Relaxed structures from a DFT study of an uncharged 180° domain wall in an SnS-type monolayer of SnS

They can include metastable forms, forms that only their symmetry keeps from distorting, and reference structures, such as a clean host or a free molecule. Many lattices were held, and may come from another functional.

A free-standing sheet (12 S and 12 Sn atoms), relaxed in r2SCAN+rVV10:
24
Lattice="4.3359 0 0 0 23.7884 0 0 0 17" pbc="T T F"
Sn 2.657 1.994 7.048
Sn 2.829 5.947 7.032
Sn 2.657 9.9 7.048
Sn 2.073 13.888 7.048
Sn 1.901 17.841 7.032
Sn 2.073 21.794 7.048
S 0.197 0 7.398
S 0.231 3.948 7.439
S 0.231 7.946 7.439
S 0.197 11.894 7.398
S 0.163 15.842 7.439
S 0.163 19.841 7.439
S 2.377 1.951 9.58
S 2.41 5.947 9.565
S 2.377 9.944 9.58
S 2.353 13.845 9.58
S 2.32 17.841 9.565
S 2.353 21.838 9.58
Sn 0.197 0 9.933
Sn 0.197 11.894 9.933
Sn 0.626 3.966 9.97
Sn 0.626 7.928 9.97
Sn 4.104 15.86 9.97
Sn 4.104 19.822 9.97

A free-standing sheet (12 S and 12 Sn atoms), relaxed in r2SCAN+rVV10:
24
Lattice="4.3359 0 0 0 23.7884 0 0 0 17" pbc="T T F"
Sn 2.579 1.982 7.016
Sn 2.579 5.947 7.016
Sn 2.579 9.912 7.016
Sn 2.579 13.877 7.016
Sn 2.579 17.841 7.016
Sn 2.579 21.806 7.016
S 4.319 0 7.45
S 4.319 3.965 7.45
S 4.319 7.929 7.45
S 4.319 11.894 7.45
S 4.319 15.859 7.45
S 4.319 19.824 7.45
S 2.151 1.982 9.55
S 2.151 5.947 9.55
S 2.151 9.912 9.55
S 2.151 13.877 9.55
S 2.151 17.841 9.55
S 2.151 21.806 9.55
Sn 0.411 0 9.984
Sn 0.411 3.965 9.984
Sn 0.411 7.929 9.984
Sn 0.411 11.894 9.984
Sn 0.411 15.859 9.984
Sn 0.411 19.824 9.984

A free-standing sheet (12 S and 12 Sn atoms), relaxed in r2SCAN+rVV10:
24
Lattice="4.3359 0 0 0 23.7884 0 0 0 17" pbc="T T F"
Sn 2.613 2.008 7.043
Sn 2.819 5.966 7.026
Sn 2.117 13.902 7.043
Sn 1.911 17.86 7.026
Sn 2.718 9.925 7.05
Sn 2.012 21.819 7.05
S 0.17 0.005 7.427
S 0.225 3.948 7.412
S 0.237 7.947 7.444
S 0.224 11.899 7.427
S 0.169 15.842 7.412
S 0.157 19.841 7.444
S 2.392 1.977 9.573
S 2.405 5.93 9.556
S 2.393 9.928 9.588
S 2.338 13.871 9.573
S 2.325 17.824 9.556
S 2.337 21.823 9.588
Sn 0.55 3.952 9.95
Sn 4.18 15.846 9.95
Sn 0.651 7.911 9.974
Sn 0.445 11.869 9.957
Sn 4.079 19.805 9.974
Sn 4.285 23.763 9.957

A free-standing sheet (20 S and 20 Sn atoms), relaxed in r2SCAN+rVV10:
40
Lattice="4.3359 0 0 0 39.6473 0 0 0 17" pbc="T T F"
Sn 2.661 1.997 7.04
Sn 2.842 5.954 7.027
Sn 2.851 9.912 7.026
Sn 2.842 13.87 7.027
Sn 2.661 17.827 7.04
Sn 2.069 21.821 7.04
Sn 1.888 25.777 7.027
Sn 1.879 29.735 7.026
Sn 1.888 33.694 7.027
Sn 2.069 37.65 7.04
S 0.197 0 7.389
S 0.232 3.95 7.437
S 0.232 15.873 7.437
S 0.197 19.824 7.389
S 0.163 23.774 7.437
S 0.163 35.697 7.437
S 0.257 7.931 7.457
S 0.257 11.893 7.457
S 0.137 27.755 7.457
S 0.137 31.716 7.457
S 2.377 1.95 9.571
S 2.418 5.941 9.56
S 2.426 9.912 9.561
S 2.418 13.883 9.56
S 2.377 17.874 9.571
S 2.353 21.774 9.571
S 2.312 25.765 9.56
S 2.304 29.735 9.561
S 2.312 33.706 9.56
S 2.353 37.697 9.571
Sn 0.197 0 9.924
Sn 0.197 19.824 9.924
Sn 0.631 3.966 9.968
Sn 0.683 7.93 9.991
Sn 0.683 11.894 9.991
Sn 0.631 15.858 9.968
Sn 4.099 23.79 9.968
Sn 4.047 27.753 9.991
Sn 4.047 31.718 9.991
Sn 4.099 35.681 9.968

A free-standing sheet (20 S and 20 Sn atoms), relaxed in r2SCAN+rVV10:
40
Lattice="4.3359 0 0 0 39.6473 0 0 0 17" pbc="T T F"
Sn 2.579 1.982 7.016
Sn 2.579 5.947 7.016
Sn 2.579 9.912 7.016
Sn 2.579 13.877 7.016
Sn 2.579 17.841 7.016
Sn 2.579 21.806 7.016
Sn 2.579 25.771 7.016
Sn 2.579 29.735 7.016
Sn 2.579 33.7 7.016
Sn 2.579 37.665 7.016
S 4.319 0 7.45
S 4.319 3.965 7.45
S 4.319 7.929 7.45
S 4.319 11.894 7.45
S 4.319 15.859 7.45
S 4.319 19.824 7.45
S 4.319 23.788 7.45
S 4.319 27.753 7.45
S 4.319 31.718 7.45
S 4.319 35.683 7.45
S 2.151 1.982 9.55
S 2.151 5.947 9.55
S 2.151 9.912 9.55
S 2.151 13.877 9.55
S 2.151 17.841 9.55
S 2.151 21.806 9.55
S 2.151 25.771 9.55
S 2.151 29.735 9.55
S 2.151 33.7 9.55
S 2.151 37.665 9.55
Sn 0.411 0 9.984
Sn 0.411 3.965 9.984
Sn 0.411 7.929 9.984
Sn 0.411 11.894 9.984
Sn 0.411 15.859 9.984
Sn 0.411 19.824 9.984
Sn 0.411 23.788 9.984
Sn 0.411 27.753 9.984
Sn 0.411 31.718 9.984
Sn 0.411 35.683 9.984

A free-standing sheet (20 S and 20 Sn atoms), relaxed in r2SCAN+rVV10:
40
Lattice="4.3359 0 0 0 39.6473 0 0 0 17" pbc="T T F"
Sn 2.61 2.003 7.042
Sn 2.827 5.961 7.014
Sn 2.851 9.92 7.015
Sn 2.846 13.881 7.028
Sn 2.12 21.826 7.042
Sn 1.903 25.785 7.014
Sn 1.879 29.743 7.015
Sn 1.884 33.705 7.028
Sn 2.724 17.846 7.053
Sn 2.006 37.67 7.053
S 0.172 0.004 7.428
S 0.226 3.946 7.409
S 0.256 7.933 7.437
S 0.222 19.827 7.428
S 0.168 23.769 7.409
S 0.138 27.756 7.437
S 0.258 11.898 7.451
S 0.238 15.873 7.457
S 0.136 31.722 7.451
S 0.156 35.697 7.457
S 2.406 5.933 9.543
S 2.426 9.908 9.549
S 2.324 25.756 9.543
S 2.304 29.732 9.549
S 2.39 1.979 9.572
S 2.424 13.873 9.563
S 2.394 17.86 9.591
S 2.34 21.802 9.572
S 2.306 33.697 9.563
S 2.336 37.684 9.591
Sn 0.556 3.96 9.947
Sn 4.174 23.784 9.947
Sn 0.679 7.925 9.972
Sn 0.683 11.886 9.985
Sn 0.659 15.845 9.986
Sn 0.442 19.803 9.958
Sn 4.052 27.748 9.972
Sn 4.047 31.71 9.985
Sn 4.071 35.668 9.986
Sn 4.288 39.627 9.958

A free-standing sheet (12 S and 12 Sn atoms), relaxed in PBEsol:
24
Lattice="4.0879 0 0 0 24.2683 0 0 0 17" pbc="T T F"
Sn 2.303 2.022 7.084
Sn 2.303 6.067 7.084
Sn 2.303 10.112 7.084
Sn 2.303 14.157 7.084
Sn 2.303 18.201 7.084
Sn 2.303 22.246 7.084
S 0.113 0 7.363
S 0.113 4.045 7.363
S 0.113 8.089 7.363
S 0.113 12.134 7.363
S 0.113 16.179 7.363
S 0.113 20.224 7.363
S 2.157 2.022 9.637
S 2.157 6.067 9.637
S 2.157 10.112 9.637
S 2.157 14.157 9.637
S 2.157 18.201 9.637
S 2.157 22.246 9.637
Sn 0.259 0 9.916
Sn 0.259 4.045 9.916
Sn 0.259 8.089 9.916
Sn 0.259 12.134 9.916
Sn 0.259 16.179 9.916
Sn 0.259 20.224 9.916

A free-standing sheet (12 S and 12 Sn atoms), relaxed in PBEsol:
24
Lattice="4.0879 0 0 0 24.2683 0 0 0 17" pbc="T T F"
Sn 2.228 2.022 7.095
Sn 2.23 6.067 7.095
Sn 2.229 10.112 7.095
Sn 2.231 14.156 7.095
Sn 2.23 18.201 7.095
Sn 2.231 22.246 7.095
S 0.186 0.001 7.351
S 0.185 4.044 7.351
S 0.186 8.09 7.35
S 0.186 12.135 7.351
S 0.187 16.178 7.351
S 0.186 20.224 7.35
S 2.23 2.022 9.649
S 2.23 6.067 9.65
S 2.229 10.113 9.649
S 2.23 14.156 9.649
S 2.23 18.201 9.65
S 2.231 22.247 9.649
Sn 0.187 0 9.905
Sn 0.185 4.044 9.905
Sn 0.186 8.09 9.905
Sn 0.184 12.134 9.905
Sn 0.187 16.179 9.905
Sn 0.186 20.224 9.905

A free-standing sheet (20 S and 20 Sn atoms), relaxed in PBEsol:
40
Lattice="4.0879 0 0 0 40.4472 0 0 0 17" pbc="T T F"
Sn 2.303 2.022 7.084
Sn 2.303 6.067 7.084
Sn 2.303 10.112 7.084
Sn 2.303 14.157 7.084
Sn 2.303 18.201 7.084
Sn 2.303 22.246 7.084
Sn 2.303 26.291 7.084
Sn 2.303 30.335 7.084
Sn 2.303 34.38 7.084
Sn 2.303 38.425 7.084
S 0.113 0 7.363
S 0.113 4.045 7.363
S 0.113 8.089 7.363
S 0.113 12.134 7.363
S 0.113 16.179 7.363
S 0.113 20.224 7.363
S 0.113 24.268 7.363
S 0.113 28.313 7.363
S 0.113 32.358 7.363
S 0.113 36.402 7.363
S 2.157 2.022 9.637
S 2.157 6.067 9.637
S 2.157 10.112 9.637
S 2.157 14.157 9.637
S 2.157 18.201 9.637
S 2.157 22.246 9.637
S 2.157 26.291 9.637
S 2.157 30.335 9.637
S 2.157 34.38 9.637
S 2.157 38.425 9.637
Sn 0.259 0 9.916
Sn 0.259 4.045 9.916
Sn 0.259 8.089 9.916
Sn 0.259 12.134 9.916
Sn 0.259 16.179 9.916
Sn 0.259 20.224 9.916
Sn 0.259 24.268 9.916
Sn 0.259 28.313 9.916
Sn 0.259 32.358 9.916
Sn 0.259 36.402 9.916

A free-standing sheet (20 S and 20 Sn atoms), relaxed in PBEsol:
40
Lattice="4.0879 0 0 0 40.4472 0 0 0 17" pbc="T T F"
Sn 2.231 2.022 7.097
Sn 2.229 6.067 7.097
Sn 2.235 10.112 7.097
Sn 2.231 14.156 7.096
Sn 2.234 18.201 7.096
Sn 2.229 22.246 7.097
Sn 2.231 26.291 7.097
Sn 2.225 30.335 7.097
Sn 2.229 34.38 7.096
Sn 2.226 38.424 7.096
S 0.186 -0.001 7.349
S 0.187 4.046 7.349
S 0.187 8.09 7.349
S 0.187 12.134 7.349
S 0.186 16.179 7.349
S 0.186 20.223 7.349
S 0.185 24.269 7.349
S 0.185 28.313 7.349
S 0.185 32.358 7.349
S 0.185 36.402 7.349
S 2.23 2.023 9.651
S 2.23 6.067 9.651
S 2.231 10.112 9.651
S 2.23 14.156 9.651
S 2.231 18.2 9.651
S 2.23 22.247 9.651
S 2.229 26.291 9.651
S 2.229 30.335 9.651
S 2.229 34.38 9.651
S 2.229 38.424 9.651
Sn 0.185 0 9.903
Sn 0.19 4.045 9.904
Sn 0.187 8.09 9.904
Sn 0.191 12.134 9.903
Sn 0.185 16.179 9.903
Sn 0.187 20.224 9.903
Sn 0.182 24.269 9.904
Sn 0.185 28.313 9.904
Sn 0.181 32.358 9.903
Sn 0.187 36.402 9.903

A free-standing sheet (12 S and 12 Sn atoms), relaxed in LDA:
24
Lattice="4.0279 0 0 0 24.0074 0 0 0 17" pbc="T T F"
Sn 2.255 2.001 7.06
Sn 2.255 6.002 7.06
Sn 2.255 10.003 7.06
Sn 2.255 14.004 7.06
Sn 2.255 18.006 7.06
Sn 2.255 22.007 7.06
S 0.126 0 7.399
S 0.126 4.001 7.399
S 0.126 8.002 7.399
S 0.126 12.004 7.399
S 0.126 16.005 7.399
S 0.126 20.006 7.399
S 2.14 2.001 9.601
S 2.14 6.002 9.601
S 2.14 10.003 9.601
S 2.14 14.004 9.601
S 2.14 18.006 9.601
S 2.14 22.007 9.601
Sn 0.241 0 9.94
Sn 0.241 4.001 9.94
Sn 0.241 8.002 9.94
Sn 0.241 12.004 9.94
Sn 0.241 16.005 9.94
Sn 0.241 20.006 9.94

A free-standing sheet (12 S and 12 Sn atoms), relaxed in LDA:
24
Lattice="4.0279 0 0 0 24.0074 0 0 0 17" pbc="T T F"
Sn 2.196 2.001 7.068
Sn 2.197 6.002 7.069
Sn 2.197 10.003 7.068
Sn 2.198 14.004 7.068
Sn 2.197 18.005 7.069
Sn 2.197 22.007 7.068
S 0.183 0 7.39
S 0.182 4.001 7.39
S 0.183 8.003 7.39
S 0.183 12.004 7.39
S 0.184 16.004 7.39
S 0.183 20.006 7.39
S 2.197 2 9.61
S 2.197 6.002 9.61
S 2.196 10.004 9.61
S 2.197 14.004 9.61
S 2.197 18.005 9.61
S 2.198 22.007 9.61
Sn 0.184 0 9.932
Sn 0.183 4.001 9.932
Sn 0.183 8.003 9.931
Sn 0.182 12.004 9.932
Sn 0.184 16.005 9.932
Sn 0.183 20.006 9.931

A free-standing sheet (20 S and 20 Sn atoms), relaxed in LDA:
40
Lattice="4.0279 0 0 0 40.0123 0 0 0 17" pbc="T T F"
Sn 2.255 2.001 7.06
Sn 2.255 6.002 7.06
Sn 2.255 10.003 7.06
Sn 2.255 14.004 7.06
Sn 2.255 18.006 7.06
Sn 2.255 22.007 7.06
Sn 2.255 26.008 7.06
Sn 2.255 30.009 7.06
Sn 2.255 34.01 7.06
Sn 2.255 38.012 7.06
S 0.126 0 7.399
S 0.126 4.001 7.399
S 0.126 8.002 7.399
S 0.126 12.004 7.399
S 0.126 16.005 7.399
S 0.126 20.006 7.399
S 0.126 24.007 7.399
S 0.126 28.009 7.399
S 0.126 32.01 7.399
S 0.126 36.011 7.399
S 2.14 2.001 9.601
S 2.14 6.002 9.601
S 2.14 10.003 9.601
S 2.14 14.004 9.601
S 2.14 18.006 9.601
S 2.14 22.007 9.601
S 2.14 26.008 9.601
S 2.14 30.009 9.601
S 2.14 34.01 9.601
S 2.14 38.012 9.601
Sn 0.241 0 9.94
Sn 0.241 4.001 9.94
Sn 0.241 8.002 9.94
Sn 0.241 12.004 9.94
Sn 0.241 16.005 9.94
Sn 0.241 20.006 9.94
Sn 0.241 24.007 9.94
Sn 0.241 28.009 9.94
Sn 0.241 32.01 9.94
Sn 0.241 36.011 9.94

A free-standing sheet (20 S and 20 Sn atoms), relaxed in LDA:
40
Lattice="4.0279 0 0 0 40.0123 0 0 0 17" pbc="T T F"
Sn 2.198 2 7.068
Sn 2.196 6.001 7.069
Sn 2.202 10.003 7.07
Sn 2.198 14.005 7.069
Sn 2.2 18.006 7.068
Sn 2.196 22.007 7.068
Sn 2.198 26.008 7.069
Sn 2.192 30.009 7.07
Sn 2.196 34.011 7.069
Sn 2.194 38.012 7.068
S 0.183 0 7.39
S 0.184 4.001 7.39
S 0.184 8.002 7.389
S 0.184 12.004 7.389
S 0.184 16.005 7.389
S 0.184 20.006 7.39
S 0.182 24.007 7.39
S 0.182 28.008 7.389
S 0.182 32.01 7.389
S 0.183 36.012 7.389
S 2.197 2.001 9.61
S 2.198 6.001 9.611
S 2.198 10.003 9.611
S 2.198 14.005 9.611
S 2.198 18.006 9.61
S 2.197 22.007 9.61
S 2.196 26.007 9.611
S 2.196 30.009 9.611
S 2.196 34.011 9.611
S 2.196 38.012 9.61
Sn 0.182 0 9.932
Sn 0.186 4.001 9.932
Sn 0.184 8.002 9.931
Sn 0.188 12.004 9.93
Sn 0.182 16.005 9.931
Sn 0.184 20.006 9.932
Sn 0.18 24.007 9.932
Sn 0.182 28.008 9.931
Sn 0.178 32.01 9.93
Sn 0.184 36.012 9.931
